Relaxed structures: I4/mmm Ba2ZrO4(110) on P-4m2 CdZnTe2(100) [zincblende (110)]

3 cells of Ba2ZrO4(110) on 4 of CdZnTe2(100), with [3-31] along [021]; the film is strained by −0.1% and −5.0% in the plane and +2.0% along its normal. The learned potential PET-MAD placed the film on the substrate, for up to three pairs of terminations. DFT then relaxed up to 6 Å on each side of the interface, with the rest of the substrate held and the rest of the film rigid, and the same atoms of each slab alone.

The strained slab of I4/mmm Ba2ZrO4(110) alone (42 Ba, 84 O and 21 Zr atoms), relaxed in r2SCAN+rVV10:
147
Lattice="8.861 6.3806 0 -8.861 6.3806 0 0 0 33.6" pbc="T T F"
O -2.535 3.901 6.602
O 3.367 3.897 6.605
O 0.416 10.28 6.602
O -0.356 1.928 7.481
O -3.308 8.307 7.473
O 2.607 8.31 7.459
Ba 2.181 1.926 7.693
Zr -0.92 3.85 7.697
Zr 4.985 3.845 7.696
O -6.293 5.798 7.687
O -0.379 5.801 7.679
O 5.523 5.798 7.68
Ba -0.773 8.307 7.68
Ba 5.14 8.307 7.684
Zr 2.032 10.225 7.695
Ba -3.716 5.815 7.771
Ba 2.196 5.819 7.769
Ba -0.761 12.195 7.771
O -5.054 3.791 9.242
O 0.854 3.799 9.242
O -2.1 10.174 9.241
O -2.061 3.773 9.337
O 3.847 3.767 9.339
O 0.893 10.137 9.337
O -3.547 5.908 10.646
O 2.366 5.909 10.647
O -0.586 12.287 10.643
Zr -3.638 3.834 10.734
Zr 2.269 3.836 10.735
Zr -0.684 10.213 10.734
O 2.338 1.776 10.814
Ba -0.643 2.002 10.821
Ba -6.556 5.687 10.755
Ba -0.648 5.688 10.758
Ba 5.26 5.687 10.756
O -0.618 8.155 10.826
O 5.298 8.156 10.818
Ba -3.596 8.383 10.824
Ba 2.312 8.383 10.827
O -5.072 3.878 12.276
O -2.119 3.878 12.276
O 0.835 3.878 12.276
O 3.789 3.878 12.276
O -2.119 10.259 12.276
O 0.835 10.258 12.276
O -0.645 1.821 13.787
Ba 2.313 2.012 13.784
Zr -0.642 3.878 13.784
Zr 5.266 3.878 13.784
Ba -3.597 5.743 13.784
Ba 2.31 5.743 13.784
O -6.547 5.935 13.783
O -0.64 5.935 13.783
O 5.267 5.935 13.783
O -3.599 8.201 13.787
O 2.309 8.201 13.787
Ba -0.641 8.393 13.784
Ba 5.267 8.393 13.784
Zr 2.312 10.259 13.784
Ba -0.643 12.123 13.784
O -5.072 3.878 15.292
O -2.119 3.878 15.292
O 0.835 3.878 15.292
O 3.789 3.878 15.292
O -2.119 10.258 15.292
O 0.835 10.259 15.292
O 2.309 1.821 16.802
Ba -0.641 2.012 16.8
Zr -3.595 3.878 16.799
Zr 2.312 3.878 16.799
Ba -6.551 5.743 16.8
Ba -0.644 5.743 16.8
Ba 5.264 5.743 16.8
O -3.594 5.935 16.798
O 2.314 5.935 16.798
O 8.221 5.935 16.798
O -0.645 8.201 16.802
O 5.263 8.201 16.802
Ba -3.594 8.393 16.8
Ba 2.313 8.393 16.8
Zr -0.642 10.259 16.799
O -5.072 3.878 18.307
O -2.119 3.878 18.308
O 0.835 3.878 18.307
O 3.789 3.878 18.308
O -2.119 10.259 18.307
O 0.835 10.258 18.308
O -0.645 1.821 19.818
Ba 2.313 2.012 19.816
Zr -0.642 3.878 19.815
Zr 5.266 3.878 19.815
Ba -3.597 5.743 19.815
Ba 2.31 5.743 19.815
O -6.547 5.935 19.814
O -0.64 5.935 19.814
O 5.267 5.935 19.814
O -3.599 8.201 19.818
O 2.309 8.201 19.818
Ba -0.641 8.393 19.816
Ba 5.267 8.393 19.816
Zr 2.312 10.259 19.815
Ba -0.643 12.123 19.815
O -5.072 3.878 21.323
O -2.119 3.878 21.323
O 0.835 3.878 21.323
O 3.789 3.878 21.323
O -2.119 10.258 21.323
O 0.835 10.259 21.323
Ba -0.644 2.034 22.812
Ba -6.553 5.723 22.813
Ba -0.646 5.723 22.813
Ba 5.261 5.723 22.813
Ba -3.598 8.414 22.812
Ba 2.31 8.414 22.812
O 2.346 1.807 22.883
Zr -3.639 3.878 22.869
Zr 2.269 3.878 22.869
O -3.556 5.949 22.88
O 2.351 5.949 22.88
O 8.258 5.949 22.88
O -0.608 8.188 22.883
O 5.3 8.188 22.883
Zr -0.685 10.259 22.869
O -2.058 3.878 24.265
O 3.849 3.878 24.265
O 0.896 10.259 24.265
O -5.049 3.879 24.356
O 0.858 3.879 24.356
O -2.096 10.26 24.356
Ba 2.18 1.929 25.86
Zr -0.938 3.88 25.922
Zr 4.969 3.88 25.922
Ba -3.728 5.831 25.856
Ba 2.179 5.831 25.856
Ba 8.087 5.831 25.856
Ba -0.774 8.31 25.86
Ba 5.133 8.31 25.86
Zr 2.016 10.26 25.922
O -0.367 1.949 26.047
O -6.276 5.811 26.043
O -0.369 5.811 26.043
O 5.539 5.811 26.043
O -3.321 8.33 26.047
O 2.587 8.33 26.047
O -2.56 3.882 27.003
O 3.347 3.882 27.003
O 0.394 10.262 27.003

The interface (42 Ba, 20 Cd, 84 O, 40 Te, 20 Zn and 21 Zr atoms), relaxed in r2SCAN+rVV10:
227
Lattice="8.861 6.3806 0 -8.861 6.3806 0 0 0 56" pbc="T T F"
Te -0.002 1.645 6.681
Te -4.432 8.025 6.681
Te -0.002 8.025 6.681
Te 4.429 8.025 6.681
Zn -2.219 2.778 7.47
Zn 2.212 2.778 7.47
Zn -2.219 9.159 7.47
Zn 2.212 9.159 7.47
Cd 0.002 0.088 9.025
Cd -4.429 6.468 9.025
Cd 0.001 6.468 9.025
Cd 4.432 6.468 9.025
Te -2.216 4.718 9.194
Te 2.215 4.718 9.194
Te -2.216 11.098 9.194
Te 2.215 11.098 9.194
Te 0 1.727 11.349
Zn -2.215 3.19 11.349
Zn 2.215 3.19 11.349
Te -4.431 8.108 11.349
Te 0 8.108 11.349
Te 4.431 8.108 11.349
Zn -2.215 9.571 11.349
Zn 2.215 9.571 11.349
Cd 0 0 13.564
Te -2.215 4.653 13.564
Te 2.215 4.653 13.564
Cd -4.431 6.381 13.564
Cd 0 6.381 13.564
Cd 4.431 6.381 13.564
Te -2.215 11.034 13.564
Te 2.215 11.034 13.564
Te 0 1.727 15.78
Zn -2.215 3.19 15.78
Zn 2.215 3.19 15.78
Te -4.431 8.108 15.78
Te 0 8.108 15.78
Te 4.431 8.108 15.78
Zn -2.215 9.571 15.78
Zn 2.215 9.571 15.78
Cd 0 0 17.995
Te -2.215 4.653 17.995
Te 2.215 4.653 17.995
Cd -4.431 6.381 17.995
Cd 0 6.381 17.995
Cd 4.431 6.381 17.995
Te -2.215 11.034 17.995
Te 2.215 11.034 17.995
Te 0 1.727 20.21
Zn -2.215 3.19 20.21
Zn 2.215 3.19 20.21
Te -4.431 8.108 20.21
Te 0 8.108 20.21
Te 4.431 8.108 20.21
Zn -2.215 9.571 20.21
Zn 2.215 9.571 20.21
Te -2.163 4.678 22.405
Te 2.176 4.667 22.402
Cd -4.394 6.369 22.425
Cd 4.398 6.379 22.433
Te -2.236 11.046 22.391
Te 2.231 11.053 22.395
Cd -0.006 12.722 22.38
Cd 0.012 6.509 22.522
Zn -2.223 3.105 24.53
Zn 2.191 3.065 24.502
Te -0.02 1.626 24.601
Te -4.362 8.112 24.637
Te 4.368 8.12 24.63
Zn -2.271 9.732 24.684
Zn 2.333 9.786 24.714
Te 0.028 8.278 24.786
Cd -0.029 5.892 26.169
Te -2.175 4.322 26.823
Te 2.169 4.335 26.767
Cd -3.973 6.435 26.813
Cd 4.076 6.387 26.793
Cd -0.013 12.694 26.834
Te 6.449 4.792 26.859
Te -6.439 4.86 26.904
O 3.205 7.115 28.674
O -3.203 7.149 28.787
O -0.078 0.697 28.877
Ba -4.541 9.26 29.461
O -0.865 9.041 29.635
Ba 1.669 9.091 29.71
Ba -1.313 2.764 29.979
Zr -1.575 7.245 30.048
O -1.059 5.298 30.14
Ba 1.568 5.313 30.149
O 1.753 2.798 30.156
Ba -4.367 5.206 30.169
Zr -7.397 7.155 30.18
Zr 4.517 7.161 30.186
O 4.919 9.143 30.167
Ba -1.319 11.488 30.21
O 4.834 5.123 30.344
O -7.049 5.14 30.39
O 6.229 7.185 31.509
O -5.625 7.285 31.471
O 0.2 7.322 31.547
O 3.144 7.272 31.586
O -2.728 7.412 31.634
O 0.242 0.842 31.689
O -4.166 5.167 32.957
O 1.683 5.158 32.952
O -1.242 11.495 33.038
Ba 1.663 2.686 33.134
Ba -7.191 5.303 33.13
Ba -1.312 5.35 33.069
Ba 4.591 5.293 33.111
Zr 1.604 7.235 33.068
Zr 7.536 7.191 33.108
Zr -4.291 7.256 33.057
Ba 4.617 9.061 33.145
O -1.273 2.871 33.153
Ba -1.294 9.041 33.221
O 1.729 9.25 33.308
O -4.256 9.258 33.382
O 0.179 0.765 34.601
O -5.728 7.146 34.601
O -2.774 7.145 34.601
O 0.179 7.146 34.601
O 3.133 7.145 34.601
O 6.087 7.146 34.601
Ba -1.299 2.63 36.109
O 1.658 2.822 36.107
O -1.3 5.088 36.111
O 4.607 5.088 36.111
Ba -4.25 5.28 36.109
Ba 1.657 5.28 36.109
Zr -7.205 7.146 36.108
Zr -1.297 7.145 36.108
Zr 4.61 7.146 36.108
Ba -4.253 9.01 36.109
Ba 1.655 9.01 36.109
O -1.296 9.203 36.107
O 4.612 9.203 36.107
O 1.653 11.469 36.111
Ba -1.296 11.66 36.109
O 0.179 0.765 37.616
O -5.728 7.145 37.617
O -2.774 7.146 37.616
O 0.179 7.145 37.617
O 3.133 7.146 37.616
O 6.087 7.145 37.617
Ba 1.655 2.63 39.124
O -1.296 2.822 39.123
O -4.254 5.088 39.127
O 1.653 5.088 39.127
Ba -7.204 5.28 39.125
Ba -1.296 5.28 39.125
Ba 4.611 5.28 39.125
Zr -4.251 7.146 39.124
Zr 1.656 7.146 39.124
Zr 7.564 7.146 39.124
Ba -1.299 9.01 39.124
Ba 4.608 9.01 39.124
O -4.249 9.203 39.123
O 1.658 9.203 39.123
O -1.3 11.469 39.127
O 0.179 0.765 40.632
O -5.728 7.146 40.632
O -2.774 7.145 40.632
O 0.179 7.146 40.632
O 3.133 7.145 40.632
O 6.087 7.146 40.632
Ba -1.299 2.63 42.14
O 1.658 2.822 42.138
O -1.3 5.088 42.142
O 4.607 5.088 42.142
Ba -4.25 5.28 42.14
Ba 1.657 5.28 42.14
Zr -7.205 7.146 42.14
Zr -1.297 7.145 42.14
Zr 4.61 7.146 42.14
Ba -4.253 9.01 42.14
Ba 1.655 9.01 42.14
O -1.296 9.203 42.138
O 4.612 9.203 42.138
O 1.653 11.469 42.142
Ba -1.296 11.66 42.14
O 0.179 0.765 43.648
O -5.728 7.145 43.648
O -2.774 7.146 43.648
O 0.179 7.145 43.648
O 3.133 7.146 43.648
O 6.087 7.145 43.648
Ba 1.652 2.61 45.138
Ba -7.207 5.301 45.137
Ba -1.3 5.301 45.137
Ba 4.608 5.301 45.137
Ba -1.302 8.99 45.138
Ba 4.606 8.99 45.138
O -1.258 2.836 45.205
O -4.217 5.075 45.207
O 1.69 5.075 45.207
Zr -4.294 7.146 45.194
Zr 1.613 7.146 45.194
Zr 7.52 7.146 45.194
O -4.212 9.216 45.205
O 1.695 9.216 45.205
O -1.263 11.455 45.207
O 0.24 0.765 46.589
O -2.714 7.146 46.589
O 3.194 7.146 46.589
O -5.705 7.147 46.68
O 0.202 7.147 46.68
O 6.11 7.147 46.68
Ba -1.43 2.718 48.18
Ba -4.383 5.197 48.185
Ba 1.524 5.197 48.185
Zr -7.501 7.147 48.246
Zr -1.594 7.147 48.246
Zr 4.314 7.147 48.246
Ba -4.384 9.099 48.18
Ba 1.524 9.099 48.18
Ba -1.429 11.578 48.185
O 1.93 2.698 48.367
O -6.93 5.217 48.372
O -1.023 5.217 48.372
O 4.885 5.217 48.372
O -1.024 9.079 48.367
O 4.883 9.079 48.367
O -0.262 0.768 49.328
O -3.216 7.149 49.328
O 2.692 7.149 49.328
